Relaxed crystal structures

KBaSb (P-62m), relaxed in r2SCAN+rVV10:
{"group": "P-62m", "cell": {"a": 8.961, "c": 5.197}, "sites": [["K", "3f", 0.247, 0, 0], ["Ba", "3g", 0.589, 0, 0.5], ["Sb", "1b", 0, 0, 0.5], ["Sb", "2c", "1/3", "2/3", 0]]}

NaBeSb (P63/mmc), relaxed in r2SCAN+rVV10:
{"group": "P6_3/mmc", "cell": {"a": 4.146, "c": 9.162}, "sites": [["Na", "2a", 0, 0, 0], ["Be", "2c", "1/3", "2/3", 0.25], ["Sb", "2d", "1/3", "2/3", 0.75]]}

NaBeAs (P63/mmc), relaxed in r2SCAN+rVV10:
{"group": "P6_3/mmc", "cell": {"a": 3.809, "c": 8.802}, "sites": [["Na", "2a", 0, 0, 0], ["Be", "2c", "1/3", "2/3", 0.25], ["As", "2d", "1/3", "2/3", 0.75]]}

NaSrAs (P-62m), relaxed in r2SCAN+rVV10:
{"group": "P-62m", "cell": {"a": 7.79, "c": 4.57}, "sites": [["Na", "3f", 0.2416, 0, 0], ["Sr", "3g", 0.5842, 0, 0.5], ["As", "1b", 0, 0, 0.5], ["As", "2c", "1/3", "2/3", 0]]}

RbCaAs (P63/mmc), relaxed in r2SCAN+rVV10:
{"group": "P6_3/mmc", "cell": {"a": 5.402, "c": 6.72}, "sites": [["Rb", "2a", 0, 0, 0], ["Ca", "2c", "1/3", "2/3", 0.25], ["As", "2d", "1/3", "2/3", 0.75]]}
